Relaxed structures: I4/mmm In(001) on Fm-3m NaBr(100)

8 cells of In(001) on 5 of NaBr(100), with [1-10] along [01-3]; the film is strained by −0.4% and −0.4% in the plane and +1.3% along its normal. The learned potential PET-MAD placed the film on the substrate, for up to three pairs of terminations. DFT then relaxed up to 6 Å on each side of the interface, with the rest of the substrate held and the rest of the film rigid, and the same atoms of each slab alone.

The interface (Br35In40Na35), relaxed in r2SCAN+rVV10:
110
Lattice="4.165 8.3299 0 -8.3299 4.165 0 0 0 44.8" pbc="T T F"
Br -2.081 2.077 7.086
Br -6.246 6.242 7.086
Br -2.081 6.242 7.086
Br 2.084 6.242 7.086
Br -2.081 10.407 7.086
Na -4.162 4.162 7.215
Na 0.003 4.162 7.215
Na -4.162 8.327 7.215
Na 0.003 8.327 7.215
Na -4.162 12.492 7.215
Na -2.074 2.085 10.076
Br -4.165 4.162 10.114
Br 0 4.162 10.114
Na -6.239 6.25 10.076
Na -2.074 6.25 10.076
Na 2.091 6.25 10.076
Br -4.165 8.327 10.114
Br 0 8.327 10.114
Na -2.074 10.415 10.076
Br -4.165 12.492 10.114
Na 0 0 13.046
Br -2.083 2.083 13.046
Na -4.165 4.165 13.046
Na 0 4.165 13.046
Br -6.247 6.247 13.046
Br -2.083 6.247 13.046
Br 2.083 6.247 13.046
Na -4.165 8.33 13.046
Na 0 8.33 13.046
Br -2.083 10.412 13.046
Br 0 0 15.992
Na -2.083 2.083 15.992
Br -4.165 4.165 15.992
Br 0 4.165 15.992
Na -6.247 6.247 15.992
Na -2.083 6.247 15.992
Na 2.083 6.247 15.992
Br -4.165 8.33 15.992
Br 0 8.33 15.992
Na -2.083 10.412 15.992
Na 0 0 18.936
Br -2.083 2.083 18.936
Na -4.165 4.165 18.936
Na 0 4.165 18.936
Br -6.247 6.247 18.936
Br -2.083 6.247 18.936
Br 2.083 6.247 18.936
Na -4.165 8.33 18.936
Na 0 8.33 18.936
Br -2.083 10.412 18.936
Na -2.086 2.083 21.887
Br -4.17 4.164 21.876
Br -0.003 4.165 21.873
Na -6.25 6.248 21.886
Na -2.085 6.247 21.887
Na 2.079 6.248 21.887
Br -4.166 8.331 21.875
Br -0.004 8.331 21.876
Br 4.163 8.329 21.875
Na -2.085 10.412 21.872
Br -2.092 2.083 24.838
Na -4.165 4.178 24.793
Na -0.007 4.165 24.788
Br -6.254 6.243 24.838
Br 2.082 6.247 24.838
Br -2.087 6.252 24.838
Na -4.175 8.317 24.791
Na 0.006 8.324 24.792
Na 4.146 8.335 24.788
Br -2.088 10.413 24.835
In -2.077 10.463 28.193
In -3.146 3.188 28.298
In 0.007 4.213 28.34
In -7.291 5.228 28.29
In -4.152 6.3 28.261
In -1.017 7.37 28.303
In 2.094 8.377 28.258
In -5.17 9.405 28.296
In -1.034 2.135 30.674
In -5.202 4.223 30.696
In -2.063 5.262 30.677
In 1.06 6.292 30.675
In -6.239 7.333 30.675
In -3.101 8.377 30.698
In 0.02 9.433 30.696
In -4.158 11.496 30.696
In -3.074 3.194 33.079
In 0.049 4.235 33.079
In -7.239 5.277 33.079
In -4.116 6.318 33.079
In -0.992 7.359 33.079
In 2.132 8.4 33.079
In -5.157 9.441 33.079
In -2.033 10.483 33.079
In -0.991 2.145 35.435
In -5.156 4.228 35.435
In -2.032 5.269 35.435
In 1.091 6.31 35.435
In -6.197 7.351 35.435
In -3.074 8.393 35.435
In 0.05 9.434 35.435
In -4.115 11.516 35.435
In -3.073 3.192 37.809
In 0.051 4.234 37.809
In -7.238 5.275 37.809
In -4.114 6.316 37.809
In -0.991 7.357 37.809
In 2.133 8.398 37.809
In -5.156 9.44 37.809
In -2.032 10.481 37.809

The strained slab of I4/mmm In(001) alone (In40), relaxed in r2SCAN+rVV10:
40
Lattice="4.165 8.3299 0 -8.3299 4.165 0 0 0 23.04" pbc="T T F"
In -3.091 3.194 6.728
In 0.033 4.235 6.728
In -7.256 5.276 6.728
In -4.132 6.317 6.728
In -1.008 7.359 6.728
In 2.115 8.4 6.728
In -5.173 9.441 6.728
In -2.05 10.482 6.728
In -1.008 2.151 9.131
In -5.173 4.233 9.131
In -2.05 5.274 9.131
In 1.074 6.315 9.131
In -6.215 7.357 9.131
In -3.091 8.398 9.131
In 0.033 9.439 9.131
In -4.132 11.522 9.131
In -3.09 3.192 11.52
In 0.033 4.233 11.52
In -7.255 5.274 11.52
In -4.132 6.316 11.52
In -1.008 7.357 11.52
In 2.116 8.398 11.52
In -5.173 9.439 11.52
In -2.049 10.48 11.52
In -1.007 2.143 13.876
In -5.172 4.226 13.876
In -2.048 5.267 13.876
In 1.075 6.308 13.876
In -6.213 7.349 13.876
In -3.09 8.391 13.876
In 0.034 9.432 13.876
In -4.131 11.514 13.876
In -3.089 3.19 16.251
In 0.035 4.231 16.251
In -7.254 5.272 16.251
In -4.13 6.314 16.251
In -1.007 7.355 16.251
In 2.117 8.396 16.251
In -5.172 9.438 16.251
In -2.048 10.479 16.251
